Relaxed point defects in LaTaO4 (P21/c)

Each is one defect in a periodic cell, named by the atoms that it adds and removes. Nearby atoms may have rearranged, and its site needn't be the most stable one. Unless it was free, the lattice is the bulk crystal's, which may come from another functional.

One interstitial S atom (La8O32STa8, charge +1, atomic moments summing to 0.8 μB), loosely relaxed in r2SCAN:
49
Lattice="7.6702 -5.5761 0.0112 -7.6702 -5.5761 -0.0112 1.5603 -5.5761 -7.6627" pbc="T T T"
O -1.11 -9.256 -7.262
O 6.652 -9.213 -7.213
La 0.189 -12.59 -6.941
La 0.286 -7.051 -6.903
O 2.531 -11.309 -6.629
O 2.578 -5.687 -6.559
O 2.185 -8.326 -6.397
O 2.093 -13.926 -6.253
O 5.42 -11.596 -6.21
Ta 3.616 -12.792 -6.083
Ta 3.81 -7.111 -6.139
O -2.236 -11.616 -5.979
O 4.509 -8.882 -5.458
Ta -1.43 -9.799 -5.359
O -3.185 -8.901 -5.378
O 0.154 -10.989 -5.173
Ta 6.256 -9.751 -5.234
O 0.086 -5.435 -5.079
O -0.324 -8.303 -4.929
O 7.326 -8.297 -4.839
La 2.204 -9.917 -4.59
La 2.235 -4.425 -4.441
O 3.465 -12.106 -4.234
O 3.292 -6.674 -4.23
O -1.642 -10.117 -3.409
O -1.898 -4.644 -3.426
La -0.552 -12.35 -3.074
La -0.648 -6.843 -3.078
O 1.787 -8.417 -2.773
O -5.869 -8.31 -2.799
O 1.456 -11.263 -2.584
O 1.374 -5.768 -2.465
Ta 2.92 -7.006 -2.318
Ta -4.654 -6.921 -2.294
O 4.638 -7.904 -2.234
O -2.932 -7.833 -2.183
O 3.755 -4.876 -2.189
O -3.934 -5.126 -1.596
Ta -2.163 -9.634 -1.549
Ta -2.318 -4.051 -1.496
O -0.627 -8.41 -1.262
O -0.729 -2.799 -1.296
O -0.941 -11.027 -1.042
O -1.061 -5.443 -1.046
La 1.152 -4.048 -0.765
La 1.284 -9.756 -0.731
O -5.057 -7.446 -0.409
O 2.521 -7.655 -0.338
S 3.74 -5.488 -0.251

One interstitial S atom (La8O32STa8, charge +3, atomic moments summing to 0.8 μB), loosely relaxed in r2SCAN:
49
Lattice="7.6702 -5.5761 0.0112 -7.6702 -5.5761 -0.0112 1.5603 -5.5761 -7.6627" pbc="T T T"
La 6.713 -12.595 -7.573
O -1.175 -9.495 -7.365
O 6.599 -9.265 -7.235
La 0.303 -12.586 -6.9
O 2.548 -11.228 -6.547
O 2.558 -5.835 -6.485
O 2.18 -13.905 -6.395
O 2.258 -8.206 -6.189
Ta 3.723 -12.673 -6.086
S 1.411 -6.879 -6.143
Ta 4.199 -7.14 -5.987
O -1.967 -11.685 -5.945
O 5.325 -11.535 -5.916
O -3.15 -8.902 -5.523
Ta 6.381 -9.821 -5.375
Ta -1.344 -9.731 -5.394
O 4.596 -8.839 -5.342
O -0.398 -8.136 -5.188
O 0.275 -5.376 -5.23
O 0.241 -10.864 -5.06
O 7.452 -8.347 -4.828
La -5.423 -9.686 -4.452
La 2.332 -10.04 -4.382
O 3.266 -12.323 -4.187
O 3.523 -6.453 -4.217
O -1.764 -4.712 -3.48
O -1.757 -10.057 -3.435
La -0.534 -12.365 -3.065
La -0.531 -6.892 -3.137
O 1.749 -8.294 -2.818
O -5.91 -8.345 -2.615
O 1.477 -5.621 -2.566
O 1.417 -11.279 -2.472
Ta 2.966 -6.876 -2.389
O 4.617 -7.973 -2.197
O -2.989 -7.881 -2.171
Ta -4.662 -6.933 -2.184
O -3.938 -5.124 -1.788
Ta -2.175 -9.618 -1.554
Ta -2.205 -4.194 -1.635
O 3.939 -5.287 -1.528
O -0.616 -8.41 -1.271
O -0.756 -2.876 -1.249
O -0.955 -5.543 -1.101
O 6.675 -5.468 -0.991
La 1.314 -9.631 -0.738
La 1.176 -4.101 -0.713
O 2.66 -7.424 -0.367
O -5.027 -7.407 -0.266

One interstitial F atom (FLa8O32Ta8, charge -1), loosely relaxed in r2SCAN:
49
Lattice="7.6702 -5.5761 0.0112 -7.6702 -5.5761 -0.0112 1.5603 -5.5761 -7.6627" pbc="T T T"
O -1.144 -9.458 -7.317
O 6.563 -9.199 -7.285
La 0.279 -12.67 -6.891
La 0.028 -7.249 -6.935
F 2.03 -5.766 -6.775
O 2.481 -11.178 -6.669
O 2.231 -8.21 -6.41
O 2.29 -13.876 -6.329
O 5.335 -11.384 -6.264
O -3.535 -10.505 -6.199
Ta 3.782 -12.568 -6.1
Ta 3.856 -6.948 -6.096
O -1.898 -12.098 -5.718
Ta -1.658 -10 -5.428
Ta 6.164 -9.825 -5.39
O 4.536 -8.737 -5.441
O -2.784 -8.319 -5.288
O 0.105 -11.035 -5.12
O -0.006 -5.594 -5.141
O -0.257 -8.545 -4.941
O 7.525 -8.544 -4.862
La 1.977 -9.781 -4.619
La 1.978 -4.355 -4.577
O 3.187 -6.534 -4.257
O 3.297 -11.951 -4.248
O -1.995 -10.241 -3.485
O -1.929 -4.664 -3.5
La -0.706 -12.425 -3.182
La -0.657 -6.994 -3.164
O -5.824 -8.35 -2.797
O 1.728 -8.322 -2.735
O 1.273 -11.29 -2.507
O 1.286 -5.696 -2.516
Ta -4.729 -6.842 -2.367
O 4.596 -7.894 -2.252
Ta 2.916 -6.879 -2.271
O -3.066 -7.872 -2.227
O -4.044 -5.026 -1.733
O 3.61 -5.067 -1.634
Ta -2.286 -4.16 -1.605
Ta -2.318 -9.691 -1.521
O -0.676 -8.589 -1.321
O -0.715 -2.966 -1.342
O -1.223 -5.658 -1.138
O 6.333 -5.671 -1.094
La 1.429 -9.67 -0.703
La 1.352 -4.011 -0.711
O 2.594 -7.445 -0.39
O -5.115 -7.215 -0.39

One interstitial F atom (FLa8O32Ta8, charge +1), loosely relaxed in r2SCAN:
49
Lattice="7.6702 -5.5761 0.0112 -7.6702 -5.5761 -0.0112 1.5603 -5.5761 -7.6627" pbc="T T T"
O -1.156 -9.262 -7.23
O 6.708 -9.48 -7.148
La 0.114 -12.713 -6.909
La 0.136 -7.053 -6.88
O 2.555 -11.179 -6.596
O -5.171 -11.148 -6.521
O 2.141 -13.825 -6.358
O 2.134 -8.208 -6.288
Ta 3.727 -12.618 -6.11
O -2.321 -11.605 -6.118
O 5.405 -11.646 -5.952
Ta 3.676 -6.974 -5.9
O 4.541 -8.752 -5.489
Ta -1.552 -9.835 -5.365
O -3.217 -8.798 -5.358
Ta 6.165 -9.861 -5.324
O 0.016 -11.084 -5.129
O 0.085 -5.515 -5.026
O -0.331 -8.453 -4.836
O 7.39 -8.45 -4.802
La 1.931 -9.837 -4.579
La 2.002 -4.237 -4.521
O 3.262 -11.97 -4.233
O 3.357 -6.429 -4.129
O -1.921 -10.319 -3.419
O -1.927 -4.639 -3.382
La 7 -6.876 -3.071
La -0.509 -6.813 -3.063
O -5.803 -8.3 -2.682
O 1.775 -8.271 -2.733
O -2.892 -7.876 -2.693
O 1.345 -11.242 -2.533
Ta -4.728 -6.766 -2.408
O 1.41 -5.629 -2.449
O 4.641 -7.871 -2.186
Ta 2.972 -6.874 -2.168
O -4.001 -5.088 -1.565
Ta -2.254 -9.723 -1.538
O 3.719 -5.102 -1.506
Ta -2.293 -4.097 -1.506
O -0.718 -8.475 -1.298
O -3.256 -7.776 -1.263
O -0.711 -2.877 -1.248
O -1.102 -5.51 -0.999
O 6.59 -5.543 -1.04
La 1.261 -9.655 -0.684
La 1.244 -4.049 -0.681
F -5.448 -7.236 -0.376
O 2.591 -7.46 -0.331

One interstitial F atom (FLa8O32Ta8, atomic moments summing to 0.9 μB), loosely relaxed in r2SCAN:
49
Lattice="7.6702 -5.5761 0.0112 -7.6702 -5.5761 -0.0112 1.5603 -5.5761 -7.6627" pbc="T T T"
O -1.124 -9.408 -7.31
O 6.557 -9.199 -7.282
La 0.323 -12.687 -6.927
La -0.003 -7.221 -6.949
F 2.067 -5.757 -6.722
O 2.461 -11.213 -6.649
O 2.179 -8.236 -6.404
O 2.324 -13.931 -6.33
O 5.324 -11.383 -6.251
O -3.416 -10.578 -6.267
Ta 3.785 -12.575 -6.103
Ta 3.746 -7.055 -6.107
O -1.965 -11.963 -5.901
Ta -1.599 -9.941 -5.39
Ta 6.172 -9.825 -5.38
O 4.524 -8.71 -5.447
O -2.78 -8.335 -5.272
O 0.079 -11.088 -5.102
O -0.011 -5.558 -5.142
O -0.221 -8.548 -4.926
O 7.48 -8.483 -4.885
La 1.962 -9.835 -4.591
La 1.96 -4.339 -4.536
O 3.207 -6.509 -4.27
O 3.296 -11.981 -4.239
O -1.981 -10.248 -3.476
O -1.938 -4.636 -3.5
La -0.662 -6.977 -3.157
La -0.666 -12.433 -3.122
O -5.87 -8.336 -2.793
O 1.749 -8.327 -2.745
O 1.292 -11.268 -2.52
O 1.291 -5.7 -2.534
Ta -4.722 -6.859 -2.351
Ta 2.932 -6.883 -2.279
O -3.068 -7.879 -2.22
O 4.605 -7.889 -2.243
O -4.027 -5.059 -1.702
O 3.619 -5.07 -1.642
Ta -2.295 -4.147 -1.586
Ta -2.323 -9.688 -1.513
O -0.676 -8.565 -1.325
O -0.717 -2.946 -1.323
O -1.189 -5.626 -1.137
O 6.373 -5.642 -1.07
La 1.419 -9.671 -0.738
La 1.308 -4.057 -0.736
O 2.588 -7.436 -0.394
O -5.173 -7.269 -0.397

One interstitial Ni atom (La8NiO32Ta8, charge +2), loosely relaxed in r2SCAN:
49
Lattice="7.6702 -5.5761 0.0112 -7.6702 -5.5761 -0.0112 1.5603 -5.5761 -7.6627" pbc="T T T"
O 6.414 -9.636 -7.322
O -1.112 -9.244 -7.266
La 0.226 -12.555 -6.936
La 0.335 -7.073 -6.891
O -5.109 -11.263 -6.621
O 2.462 -11.244 -6.575
O 2.189 -13.872 -6.43
O 2.227 -8.319 -6.381
Ta 3.828 -7.093 -6.174
O -2.223 -11.587 -6.1
Ta 3.656 -12.663 -6.032
O 5.437 -11.665 -5.911
Ta -1.487 -9.809 -5.398
O -3.184 -8.838 -5.43
O 4.561 -8.788 -5.394
Ta 6.209 -9.816 -5.228
O 0.088 -11.039 -5.119
O 0.116 -5.468 -5.094
O 7.409 -8.394 -4.966
O -0.27 -8.414 -4.881
La 2.067 -9.876 -4.564
La 2.106 -4.324 -4.571
O 3.381 -6.505 -4.26
O 3.371 -12.072 -4.216
O -1.859 -10.235 -3.454
O -1.867 -4.642 -3.41
La -0.558 -12.434 -3.109
La -0.596 -6.826 -3.102
O -5.886 -8.319 -2.798
O 1.779 -8.339 -2.695
O 1.42 -11.27 -2.553
O 1.396 -5.685 -2.576
Ta 2.973 -6.913 -2.434
O 4.624 -7.936 -2.26
Ta -4.671 -6.921 -2.285
O -2.972 -7.89 -2.25
O 3.749 -5.066 -1.745
Ta -2.143 -9.642 -1.642
O -3.936 -5.141 -1.585
Ta -2.316 -4.061 -1.496
O -0.712 -2.835 -1.288
O -0.675 -8.435 -1.246
O -0.949 -11.06 -1.093
O -1.052 -5.467 -1.061
La 1.178 -4.085 -0.776
La 1.287 -9.752 -0.738
O -5.046 -7.484 -0.416
O 2.77 -7.089 -0.335
Ni 3.812 -5.575 0.003

One interstitial Ni atom (La8NiO32Ta8, charge +4), loosely relaxed in r2SCAN:
49
Lattice="7.6702 -5.5761 0.0112 -7.6702 -5.5761 -0.0112 1.5603 -5.5761 -7.6627" pbc="T T T"
O 6.605 -9.357 -7.199
O -1.181 -9.255 -7.243
Ni 4.871 -9.916 -7.132
La -0.112 -12.64 -6.987
La 0.158 -7.064 -6.946
O 3.201 -10.81 -6.79
O -4.951 -11.202 -6.707
O 2.126 -8.202 -6.379
O 2.116 -13.507 -6.332
Ta 3.787 -12.67 -6.249
O 5.545 -11.435 -6.218
O -2.24 -11.632 -6.057
Ta 3.763 -7.094 -6.138
O 4.62 -9.036 -5.493
O -3.186 -8.755 -5.472
Ta -1.491 -9.834 -5.367
O 0.12 -10.998 -5.215
O 0.226 -5.542 -5.056
Ta 6.42 -9.916 -5.03
O -0.359 -8.401 -4.853
O 7.487 -8.417 -4.82
La -5.443 -9.847 -4.635
La 2.071 -9.783 -4.642
O 3.491 -11.934 -4.327
O 3.408 -6.641 -4.257
O -2.004 -10.31 -3.455
O -1.825 -4.774 -3.326
La -0.483 -12.349 -3.122
La -0.489 -6.925 -2.991
O -5.844 -8.217 -2.851
O 1.667 -8.245 -2.771
O 1.508 -11.185 -2.617
Ta -4.548 -6.848 -2.572
O 1.519 -5.6 -2.645
O 4.448 -8.144 -2.341
O -2.982 -7.96 -2.329
Ta 2.948 -6.928 -2.323
Ta -2.222 -9.704 -1.612
O -3.901 -5.364 -1.419
Ta -2.393 -4.112 -1.437
O -0.917 -2.756 -1.339
O -0.746 -8.484 -1.198
O 3.706 -5.096 -1.233
O 6.679 -5.5 -1.097
O -1.041 -5.463 -0.972
La 0.952 -3.98 -1.01
La 1.289 -9.677 -0.808
O 2.623 -7.52 -0.42
O 2.817 -2.567 -0.128

One interstitial Ni atom (La8NiO32Ta8), loosely relaxed in r2SCAN:
49
Lattice="7.6702 -5.5761 0.0112 -7.6702 -5.5761 -0.0112 1.5603 -5.5761 -7.6627" pbc="T T T"
Ni 5.344 -8.631 -7.353
O -1.136 -9.228 -7.267
O 6.824 -9.662 -7.181
La 0.235 -12.632 -6.879
La 0.18 -6.981 -6.933
O -5.144 -11.172 -6.622
O 2.576 -11.191 -6.633
O 2.168 -13.838 -6.359
O 2.167 -8.232 -6.369
Ta 3.763 -12.627 -6.144
Ta 3.723 -7.006 -6.072
O 5.449 -11.662 -5.968
O -2.273 -11.554 -6.038
O -3.19 -8.812 -5.433
O 4.559 -8.79 -5.426
Ta -1.518 -9.804 -5.347
Ta 6.21 -9.911 -5.222
O 0.098 -11.033 -5.135
O 0.14 -5.531 -5.01
O -0.289 -8.397 -4.903
O 7.386 -8.444 -4.847
La 2.047 -9.854 -4.582
La 2.083 -4.282 -4.548
O 3.326 -12.028 -4.262
O 3.326 -6.482 -4.218
O -1.87 -10.206 -3.452
O -1.885 -4.711 -3.38
La -0.588 -12.391 -3.096
La -0.579 -6.88 -3.067
O -5.875 -8.3 -2.787
O 1.734 -8.308 -2.775
O 1.418 -11.236 -2.574
O -2.968 -7.885 -2.463
O 1.395 -5.668 -2.499
Ta -4.645 -6.878 -2.379
O 4.604 -7.96 -2.276
Ta 2.966 -6.897 -2.273
O 3.788 -5.187 -1.643
O -3.937 -5.147 -1.589
Ta -2.287 -9.634 -1.547
Ta -2.31 -4.077 -1.473
O -0.731 -2.828 -1.293
O -0.72 -8.415 -1.241
O -0.992 -11.077 -1.143
O -1.067 -5.478 -0.999
La 1.248 -9.667 -0.763
La 1.182 -4.053 -0.778
O 2.594 -7.451 -0.389
O -5.094 -7.387 -0.424

One interstitial Ni atom (La8NiO32Ta8, charge +3, atomic moments summing to 0.9 μB), loosely relaxed in r2SCAN:
49
Lattice="7.6702 -5.5761 0.0112 -7.6702 -5.5761 -0.0112 1.5603 -5.5761 -7.6627" pbc="T T T"
O 6.551 -9.385 -7.251
Ni 4.886 -10.126 -7.169
O -1.15 -9.251 -7.247
La -0.049 -12.664 -6.984
La 0.191 -7.046 -6.907
O 3.2 -10.921 -6.795
O -5.024 -11.163 -6.635
O 2.18 -8.246 -6.373
O 2.137 -13.6 -6.348
Ta 3.748 -7.045 -6.176
Ta 3.808 -12.724 -6.139
O 5.599 -11.617 -6.065
O -2.199 -11.657 -6.04
O 4.619 -9.022 -5.635
O -3.173 -8.861 -5.474
Ta -1.441 -9.849 -5.383
O 0.181 -10.999 -5.239
Ta 6.388 -9.901 -5.074
O 0.244 -5.485 -5.045
O 7.428 -8.379 -4.872
O -0.345 -8.396 -4.849
La -5.418 -9.861 -4.581
La 2.174 -9.861 -4.597
O 3.414 -12.066 -4.28
O 3.398 -6.602 -4.25
O -1.95 -10.303 -3.461
O -1.822 -4.705 -3.348
La -0.531 -12.375 -3.117
La -0.495 -6.895 -3.019
O -5.937 -8.258 -2.867
O 1.706 -8.29 -2.775
O 1.444 -11.208 -2.603
O 1.493 -5.629 -2.581
Ta -4.672 -6.901 -2.356
O -3.037 -7.976 -2.285
O 4.565 -8.021 -2.345
Ta 2.955 -6.946 -2.291
Ta -2.211 -9.705 -1.631
O -3.941 -5.179 -1.572
Ta -2.375 -4.067 -1.455
O 3.731 -5.165 -1.289
O -0.858 -2.738 -1.294
O -0.743 -8.468 -1.235
O 6.677 -5.496 -1.074
O -1.055 -5.442 -0.992
La 0.98 -3.948 -0.955
La 1.288 -9.665 -0.778
O 2.645 -7.556 -0.401
O -5.063 -7.507 -0.441

One interstitial Ni atom (La20NiO80Ta20, charge +1, atomic moments summing to 1 μB), loosely relaxed in r2SCAN:
121
Lattice="6.1098 -5.5761 7.6739 -9.2305 0 7.6515 -7.6702 -11.1523 -0.0112" pbc="T T T"
O -2.628 -3.695 0.41
La -1.33 -1.506 0.753
O -6.629 -11.218 1.028
O -6.993 -8.295 1.293
Ta -5.396 -7.068 1.541
O -3.738 -6.044 1.611
O -4.679 -8.84 2.245
O -4.695 -3.255 2.213
Ta -3.017 -4.259 2.322
O -9.106 -11.048 2.527
O -1.412 -5.472 2.539
O -1.824 -2.834 2.793
La -7.115 -9.89 3.087
La 0.58 -4.32 3.073
O -5.844 -12.093 3.394
O -5.808 -6.512 3.433
O -11.092 -10.216 4.206
O -3.343 -10.224 4.213
O -3.407 -4.651 4.229
La -9.786 -6.839 4.552
La -2.108 -6.821 4.556
La -2.165 -1.262 4.566
O -7.409 -8.313 4.869
O 0.264 -8.305 4.892
O 0.282 -2.769 4.899
O -7.406 -2.741 4.859
O -7.834 -11.28 5.109
O -7.795 -5.679 5.112
O -0.136 -5.662 5.125
Ta -6.222 -12.481 5.266
Ta -6.214 -1.316 5.329
O -4.541 -13.472 5.412
O -4.499 -7.869 5.44
Ta -6.201 -6.898 5.357
Ta 1.468 -6.879 5.352
O -4.535 -2.32 5.438
O -5.471 -10.598 5.834
O -13.162 -10.683 6.029
O -5.47 -5.115 6.049
Ta -3.811 -15.233 6.148
Ta -11.504 -9.659 6.099
Ta -3.702 -9.648 6.056
O 2.192 -5.104 6.062
Ta -3.804 -4.094 6.145
O -9.906 -8.433 6.347
O -2.202 -14.028 6.382
O -2.178 -8.441 6.38
O -2.197 -2.878 6.366
O -10.297 -11.077 6.594
O -2.548 -11.088 6.602
O -10.271 -5.51 6.612
O -2.591 -5.515 6.614
La -7.986 -9.634 6.888
La -0.184 -9.636 6.938
La -7.902 -4.07 6.898
La -0.231 -4.083 6.92
O -6.602 -1.88 7.241
O -6.533 -12.872 7.29
O -6.591 -7.47 7.258
O 1.068 -7.437 7.27
Ni -5.394 -11.147 7.66
O -4.255 -9.427 8.026
O -11.869 -9.272 8.032
O -4.199 -14.834 8.056
O -4.188 -3.714 8.056
La -10.605 -12.666 8.376
La -2.804 -12.67 8.426
La -10.565 -7.081 8.394
La -2.891 -7.07 8.405
O -8.243 -11.215 8.714
O -0.492 -11.226 8.72
O -8.173 -5.639 8.694
O -0.529 -5.637 8.711
O -8.612 -13.862 8.932
O -8.588 -8.276 8.933
O -8.587 -2.706 8.934
O -0.923 -8.274 8.958
Ta -6.987 -1.495 9.137
O -12.991 -11.617 9.241
Ta -6.98 -7.07 9.166
Ta 0.684 -7.057 9.18
Ta -7.088 -12.655 9.257
O -5.313 -6.047 9.263
O 2.349 -6.036 9.277
O -5.32 -11.705 9.483
O -6.292 -14.434 9.874
Ta -12.231 -9.841 9.915
O -6.249 -8.83 9.903
O -6.254 -3.255 9.874
Ta -4.59 -15.406 9.956
Ta -4.568 -9.822 10.049
Ta -4.588 -4.271 9.973
O -10.654 -11.064 10.175
O -2.956 -11.023 10.204
O -2.984 -5.489 10.2
O -11.055 -13.997 10.423
O -3.381 -13.991 10.444
O -11.039 -8.417 10.424
O -3.4 -8.382 10.428
La -8.693 -9.862 10.745
La -8.683 -15.482 10.758
La -0.956 -9.889 10.759
O -7.448 -12.079 11.101
O -7.385 -6.505 11.085
O 0.287 -6.5 11.097
O -4.944 -10.21 11.921
O -4.965 -4.645 11.892
La -11.328 -12.439 12.224
La -3.701 -6.831 12.252
O -8.982 -13.887 12.542
O -9.367 -11.239 12.791
O -1.708 -5.679 12.786
O -6.111 -13.463 13.068
Ta -7.79 -12.462 13.05
O -6.097 -7.896 13.103
O -7.029 -10.687 13.724
Ta -5.363 -9.656 13.84
O -3.764 -8.445 14.042
O -4.178 -5.512 14.283
La -9.455 -15.223 14.572
O -8.151 -13.032 14.933

One interstitial Na atom (La20NaO80Ta20, charge +1), loosely relaxed in r2SCAN:
121
Lattice="6.1098 -5.5761 7.6739 -9.2305 0 7.6515 -7.6702 -11.1523 -0.0112" pbc="T T T"
O -2.656 -3.693 0.431
La -1.335 -1.493 0.782
O -6.641 -11.21 1.049
O -7.035 -8.272 1.299
Ta -5.424 -7.073 1.544
O -3.751 -6.044 1.635
O -4.703 -8.855 2.242
O -4.7 -3.245 2.249
Ta -3.031 -4.256 2.355
O -9.097 -11.036 2.562
O -1.415 -5.451 2.564
O -1.853 -2.819 2.815
La -7.087 -9.89 3.096
La 0.597 -4.311 3.111
O -5.841 -12.075 3.43
O -5.823 -6.551 3.454
O -11.115 -10.231 4.229
O -3.327 -10.228 4.225
O -3.435 -4.661 4.245
La -9.795 -6.805 4.566
La -2.117 -6.83 4.577
La -2.152 -1.268 4.588
O -7.48 -8.308 4.871
O 0.27 -8.323 4.893
O -7.424 -2.758 4.894
O 0.258 -2.741 4.902
O -7.817 -11.255 5.142
O -0.135 -5.67 5.134
O -7.794 -5.688 5.159
O -4.543 -13.491 5.407
Ta -6.209 -12.468 5.367
Ta -6.219 -6.929 5.39
Ta 1.452 -6.896 5.37
Ta -6.251 -1.333 5.353
O -4.529 -7.922 5.456
O -4.565 -2.331 5.455
O -5.372 -10.709 5.984
O -13.23 -10.684 6.063
Ta -3.695 -9.67 6.116
Ta -11.629 -9.642 6.104
O -5.47 -5.161 6.068
O 2.184 -5.111 6.068
Ta -3.833 -15.233 6.165
Ta -3.825 -4.106 6.165
O -2.235 -14.011 6.396
O -2.157 -8.435 6.362
O -10.06 -8.34 6.357
O -2.226 -2.87 6.384
O -2.524 -11.109 6.613
O -10.335 -11.021 6.611
O -10.283 -5.492 6.639
O -2.6 -5.51 6.627
La -8.294 -9.587 6.777
La -0.198 -9.642 6.946
La -7.917 -4.059 6.933
La -0.232 -4.042 6.93
O -6.558 -12.987 7.28
O -6.603 -7.572 7.265
O 1.062 -7.442 7.283
O -6.625 -1.87 7.271
Na -6.026 -10.184 7.95
O -11.922 -9.257 8.037
O -4.207 -14.851 8.075
O -4.057 -9.343 8.087
O -4.222 -3.717 8.063
La -10.644 -12.691 8.378
La -2.889 -12.654 8.428
La -10.612 -7.05 8.434
La -2.87 -7.085 8.416
O -8.019 -11.116 8.649
O -8.16 -5.645 8.699
O -0.522 -5.621 8.724
O -0.486 -11.205 8.751
O -8.614 -8.273 8.934
O -8.608 -13.787 8.956
O -0.906 -8.279 8.977
O -8.603 -2.698 8.976
Ta -6.99 -12.65 9.24
Ta -6.989 -7.089 9.175
Ta 0.678 -7.046 9.2
O -5.33 -6.054 9.25
Ta -7.003 -1.483 9.197
O -12.988 -11.631 9.274
O 2.355 -6.045 9.301
O -5.27 -11.643 9.387
O -6.175 -8.859 9.848
O -6.288 -14.434 9.885
Ta -12.244 -9.845 9.944
O -6.273 -3.264 9.892
Ta -4.587 -15.413 9.991
Ta -4.609 -4.288 9.988
O -10.627 -11.045 10.119
Ta -4.45 -9.814 10.118
O -2.998 -5.481 10.207
O -2.906 -11.037 10.258
O -11.081 -14 10.416
O -11.066 -8.404 10.43
O -3.423 -13.968 10.462
O -3.326 -8.362 10.495
La -8.673 -9.871 10.724
La -8.702 -15.454 10.752
La -0.886 -9.893 10.8
O -7.442 -12.065 11.084
O -7.387 -6.551 11.086
O 0.261 -6.502 11.117
O -4.917 -10.194 11.942
O -4.98 -4.661 11.902
La -11.348 -12.444 12.215
La -3.717 -6.819 12.28
O -9.05 -13.869 12.537
O -9.386 -11.22 12.758
O -1.729 -5.68 12.79
O -6.208 -13.52 13
Ta -7.841 -12.45 13.027
O -6.099 -7.899 13.118
O -7.03 -10.696 13.713
Ta -5.382 -9.643 13.882
O -3.78 -8.429 14.082
O -4.17 -5.493 14.304
La -9.51 -15.219 14.581
O -8.182 -13.014 14.924
